Relaxed structures: Pnma PtSi(100) on C2/m Ni3Sn4(20-1)

4 cells of PtSi(100) on 3 of Ni3Sn4(20-1), with [010] along [1-12]; the film is strained by −0.3% and −2.3% in the plane and +1.5% along its normal. The learned potential PET-MAD placed the film on the substrate, for up to three pairs of terminations. DFT then relaxed up to 6 Å on each side of the interface, with the rest of the substrate held and the rest of the film rigid, and the same atoms of each slab alone.

The strained slab of Pnma PtSi(100) alone (40 Pt and 40 Si atoms), relaxed in r2SCAN+rVV10:
80
Lattice="-2.0203 6.8793 0 -12.1219 0 0 0 0 26.88" pbc="T T F"
Si -11.303 0.31 6.856
Si -5.748 2.029 6.855
Si -12.314 3.749 6.855
Si -6.758 5.469 6.855
Pt -3.993 0.689 7.7
Pt -10.559 2.409 7.7
Pt -5.003 4.129 7.7
Pt -11.569 5.848 7.7
Pt -7.839 1.38 7.87
Pt -2.284 3.1 7.869
Pt -8.849 4.82 7.87
Pt -3.293 6.54 7.87
Si -6.146 0.015 8.663
Si -0.59 1.735 8.663
Si -7.156 3.454 8.663
Si -1.6 5.174 8.663
Si -9.549 0.82 9.505
Si -3.993 2.54 9.505
Si -10.559 4.26 9.505
Si -5.003 5.98 9.505
Pt -4.765 0.427 10.593
Pt -11.331 2.147 10.593
Pt -5.775 3.867 10.593
Pt -12.341 5.587 10.593
Pt -7.403 1.503 10.697
Pt -1.847 3.223 10.697
Pt -8.413 4.943 10.697
Pt -2.857 6.663 10.697
Si -2.602 1.126 11.545
Si -9.168 2.846 11.545
Si -3.612 4.566 11.545
Si -10.178 6.285 11.545
Si -11.386 0.288 12.444
Si -5.83 2.008 12.444
Si -12.396 3.728 12.444
Si -6.841 5.447 12.444
Pt -4.063 0.665 13.405
Pt -10.629 2.385 13.405
Pt -5.073 4.105 13.405
Pt -11.639 5.824 13.405
Pt -7.993 1.304 13.476
Pt -2.437 3.024 13.476
Pt -9.003 4.744 13.476
Pt -3.447 6.464 13.476
Si -0.67 1.684 14.433
Si -7.236 3.404 14.433
Si -1.68 5.124 14.433
Si -8.246 6.843 14.433
Si -9.465 0.83 15.331
Si -3.909 2.55 15.331
Si -10.475 4.27 15.331
Si -4.919 5.99 15.331
Pt -4.671 0.445 16.212
Pt -11.237 2.164 16.212
Pt -5.682 3.884 16.212
Pt -12.248 5.604 16.212
Pt -7.311 1.529 16.302
Pt -1.755 3.249 16.302
Pt -8.321 4.969 16.302
Pt -2.765 6.689 16.302
Si -2.523 1.143 17.343
Si -9.089 2.862 17.343
Si -3.533 4.582 17.343
Si -10.099 6.302 17.343
Si -11.4 0.264 18.21
Si -5.845 1.984 18.21
Si -12.411 3.704 18.21
Si -6.855 5.423 18.21
Pt -4.14 0.623 19.061
Pt -10.706 2.342 19.061
Pt -5.15 4.062 19.061
Pt -11.716 5.782 19.061
Pt -7.979 1.31 19.177
Pt -2.423 3.029 19.177
Pt -8.989 4.749 19.177
Pt -3.433 6.469 19.177
Si -0.685 1.682 20.003
Si -7.251 3.402 20.003
Si -1.695 5.122 20.003
Si -8.261 6.842 20.003

The interface (27 Ni, 40 Pt, 40 Si and 36 Sn atoms), relaxed in r2SCAN+rVV10:
143
Lattice="-2.0203 6.8793 0 -12.1219 0 0 0 0 40.32" pbc="T T F"
Sn -12.12 4.444 6.643
Sn -8.08 4.444 6.643
Sn -4.039 4.444 6.643
Sn -10.101 6.759 7.86
Sn -6.061 6.759 7.86
Sn -2.02 6.759 7.86
Ni -10.101 4.13 8.292
Ni -6.06 4.13 8.292
Ni -2.019 4.13 8.292
Ni -10.101 1.385 8.571
Ni -6.06 1.385 8.571
Ni -2.019 1.385 8.571
Ni -12.121 5.607 9.111
Ni -8.081 5.607 9.111
Ni -4.04 5.607 9.111
Sn -12.121 2.829 9.247
Sn -8.08 2.829 9.247
Sn -4.04 2.829 9.247
Sn -10.101 5.059 10.695
Sn -6.06 5.059 10.695
Sn -2.02 5.059 10.695
Sn -10.102 0.51 10.944
Sn -6.061 0.51 10.944
Sn -2.021 0.51 10.944
Sn -12.122 2.696 12.262
Sn -8.081 2.696 12.262
Sn -4.041 2.696 12.262
Ni -10.101 6.855 12.595
Ni -6.061 6.855 12.595
Ni -2.02 6.855 12.595
Ni -10.101 4.15 13.012
Ni -6.061 4.15 13.012
Ni -2.02 4.15 13.012
Ni -10.101 1.445 13.428
Ni -6.061 1.445 13.428
Ni -2.02 1.445 13.428
Sn -12.122 5.603 13.761
Sn -8.081 5.603 13.761
Sn -4.041 5.603 13.761
Sn -12.153 0.867 15.002
Sn -8.033 0.92 15.077
Sn -4.051 0.879 15.186
Sn -10.058 3.216 15.314
Sn -2.065 3.208 15.338
Sn -6.034 3.22 15.406
Sn -12.061 5.529 16.646
Sn -7.968 5.462 16.799
Ni -12.112 2.559 16.859
Sn -4.165 5.355 16.862
Ni -7.979 2.732 17.03
Ni -4.083 2.712 17.082
Ni -2.098 6.861 17.331
Ni -7.997 0.04 17.435
Ni -10.073 4.182 17.6
Ni -1.965 4.211 17.64
Ni -4.035 0.054 17.73
Sn -10.063 1.449 18.085
Sn -2.032 1.516 18.329
Sn -6.084 1.558 18.438
Ni -5.932 4.265 18.44
Sn -12.099 3.648 19.073
Sn -8.396 4.101 19.477
Sn -2.338 5.853 19.558
Si -5.893 6.848 20.064
Si -4.81 3.539 20.299
Si -10.293 1.74 20.652
Si -11.328 5.404 20.678
Pt -1.761 0.771 21.219
Pt -5.547 1.375 21.161
Pt -6.543 4.894 21.3
Pt -9.222 5.919 21.537
Pt -8.218 2.482 21.624
Pt -12.094 3.062 21.617
Pt -2.749 4.163 21.569
Pt -13.108 6.616 21.663
Si -3.485 2.025 22.215
Si -4.458 5.608 22.291
Si -9.956 3.84 22.506
Si -8.866 0.399 22.56
Si -7.614 6.391 23.228
Si -12.285 1.216 23.268
Si -6.565 2.95 23.253
Si -13.232 4.628 23.324
Pt -4.837 1.584 24.187
Pt -5.865 5.05 24.218
Pt -2.239 0.489 24.259
Pt -8.759 2.238 24.406
Pt -11.441 3.304 24.362
Pt -3.243 3.943 24.369
Pt -9.775 5.681 24.387
Pt -12.456 6.749 24.369
Si -6.98 0.909 25.258
Si -1.518 2.578 25.283
Si -7.995 4.353 25.255
Si -2.532 6.057 25.277
Si -3.78 0.045 26.135
Si -10.346 1.765 26.135
Si -4.79 3.485 26.135
Si -11.356 5.205 26.135
Pt -5.548 1.388 27.097
Pt -12.114 3.108 27.097
Pt -6.558 4.828 27.097
Pt -13.124 6.548 27.097
Pt -1.618 0.749 27.167
Pt -8.184 2.469 27.167
Pt -2.628 4.189 27.167
Pt -9.194 5.908 27.167
Si -8.941 0.369 28.124
Si -3.385 2.089 28.124
Si -9.951 3.809 28.124
Si -4.395 5.529 28.124
Si -12.267 1.223 29.022
Si -6.711 2.943 29.022
Si -13.277 4.663 29.022
Si -7.722 6.382 29.022
Pt -4.939 1.609 29.903
Pt -11.505 3.329 29.903
Pt -5.949 5.048 29.903
Pt -12.515 6.768 29.903
Pt -2.3 0.524 29.993
Pt -8.866 2.244 29.993
Pt -3.31 3.964 29.993
Pt -9.876 5.684 29.993
Si -7.088 0.911 31.034
Si -1.532 2.631 31.034
Si -8.098 4.35 31.034
Si -2.542 6.07 31.034
Si -3.766 0.07 31.901
Si -10.332 1.789 31.901
Si -4.776 3.509 31.901
Si -11.342 5.229 31.901
Pt -5.471 1.431 32.753
Pt -12.037 3.151 32.753
Pt -6.481 4.87 32.753
Pt -13.047 6.59 32.753
Pt -1.631 0.744 32.868
Pt -8.197 2.464 32.868
Pt -2.642 4.184 32.868
Pt -9.208 5.903 32.868
Si -8.925 0.371 33.694
Si -3.369 2.091 33.694
Si -9.935 3.811 33.694
Si -4.38 5.53 33.694

The interface (27 Ni, 40 Pt, 40 Si and 36 Sn atoms), relaxed in r2SCAN+rVV10:
143
Lattice="-2.0203 6.8793 0 -12.1219 0 0 0 0 40.32" pbc="T T F"
Sn -10.104 3.965 6.859
Sn -6.063 3.965 6.859
Sn -2.022 3.965 6.859
Ni -10.103 1.421 7.401
Ni -6.062 1.421 7.401
Ni -2.022 1.421 7.401
Ni -12.124 5.493 7.514
Ni -8.084 5.493 7.514
Ni -4.043 5.493 7.514
Sn -12.123 0.121 7.983
Sn -8.083 0.121 7.983
Sn -4.042 0.121 7.983
Ni -12.124 2.889 8.04
Ni -8.084 2.889 8.04
Ni -4.043 2.889 8.04
Sn -10.103 2.338 9.684
Sn -6.062 2.338 9.684
Sn -2.022 2.338 9.684
Sn -12.123 4.696 9.89
Sn -8.082 4.696 9.89
Sn -4.041 4.696 9.89
Sn -10.102 6.846 11.127
Sn -6.061 6.846 11.127
Sn -2.021 6.846 11.127
Ni -10.101 4.125 11.547
Ni -6.061 4.125 11.547
Ni -2.02 4.125 11.547
Ni -10.101 1.42 11.963
Ni -6.061 1.42 11.963
Ni -2.02 1.42 11.963
Ni -12.122 5.595 12.38
Ni -8.081 5.595 12.38
Ni -4.041 5.595 12.38
Sn -12.122 2.874 12.713
Sn -8.081 2.874 12.713
Sn -4.041 2.874 12.713
Sn -6.09 5.106 14.03
Sn -2.015 5.124 13.951
Sn -10.105 5.079 14.085
Sn -10.071 0.544 14.304
Sn -6.106 0.516 14.344
Sn -2.084 0.52 14.278
Sn -4.118 2.709 15.598
Sn -12.144 2.761 15.597
Sn -8.121 2.794 15.685
Ni -0.028 0.022 15.854
Ni -8.091 0.012 15.994
Ni -6.163 6.851 16.022
Ni -2.072 4.22 16.251
Ni -6.129 4.244 16.406
Ni -10.152 4.198 16.574
Ni -2.075 1.436 16.686
Ni -10.12 1.541 16.759
Ni -6.084 1.526 16.856
Sn -4.06 5.663 17.041
Sn -12.182 5.686 17.053
Sn -8.18 5.678 17.388
Sn -12.07 1.017 18.262
Sn -8.186 1.169 18.406
Sn -2.191 3.162 18.498
Sn -4.081 0.852 18.567
Sn -5.627 3.42 18.697
Sn -10.769 3.679 19.148
Si -8.368 6.121 20.13
Si -7.545 2.81 20.463
Si -1.893 4.626 20.494
Si -0.867 0.997 20.573
Pt -8.145 0.572 21.09
Pt -4.31 0.064 21.182
Pt -2.63 2.402 21.288
Pt -9.206 4.204 21.304
Pt -11.892 5.21 21.309
Pt -10.851 1.802 21.441
Pt -5.345 3.488 21.404
Pt -3.656 5.829 21.392
Si -6.058 1.353 22.146
Si -7.027 4.923 22.238
Si -12.624 3.147 22.265
Si -13.571 6.588 22.32
Si -2.76 0.596 23.076
Si -9.268 2.326 23.136
Si -3.745 4.024 23.14
Si -10.32 5.788 23.091
Pt -7.51 1.001 24.071
Pt -8.542 4.46 24.116
Pt -6.915 6.817 24.132
Pt -11.435 1.675 24.238
Pt -1.961 2.721 24.155
Pt -5.903 3.384 24.209
Pt -12.452 5.12 24.198
Pt -2.984 6.174 24.186
Si -9.67 0.323 25.101
Si -4.146 2.02 25.097
Si -10.702 3.773 25.109
Si -5.167 5.481 25.107
Si -0.88 1.153 25.969
Si -7.446 2.873 25.969
Si -1.89 4.593 25.969
Si -8.456 6.312 25.969
Pt -8.203 0.776 26.93
Pt -2.647 2.496 26.93
Pt -9.213 4.216 26.93
Pt -3.657 5.935 26.93
Pt -4.273 0.136 27
Pt -10.839 1.856 27
Pt -5.283 3.576 27
Pt -11.849 5.296 27
Si -6.04 1.477 27.957
Si -12.606 3.197 27.957
Si -7.05 4.916 27.957
Si -13.616 6.636 27.957
Si -2.801 0.611 28.856
Si -9.367 2.33 28.856
Si -3.811 4.05 28.856
Si -10.377 5.77 28.856
Pt -7.595 0.996 29.737
Pt -2.039 2.716 29.737
Pt -8.605 4.436 29.737
Pt -3.049 6.156 29.737
Pt -11.521 1.631 29.827
Pt -5.966 3.351 29.827
Pt -12.532 5.071 29.827
Pt -6.976 6.791 29.827
Si -9.743 0.298 30.867
Si -4.187 2.018 30.867
Si -10.753 3.738 30.867
Si -5.197 5.458 30.867
Si -0.866 1.177 31.735
Si -7.431 2.897 31.735
Si -1.876 4.617 31.735
Si -8.442 6.336 31.735
Pt -8.126 0.819 32.586
Pt -2.57 2.538 32.586
Pt -9.136 4.258 32.586
Pt -3.58 5.978 32.586
Pt -4.287 0.132 32.701
Pt -10.853 1.851 32.701
Pt -5.297 3.571 32.701
Pt -11.863 5.291 32.701
Si -6.025 1.478 33.528
Si -12.591 3.198 33.528
Si -7.035 4.918 33.528
Si -13.601 6.638 33.528
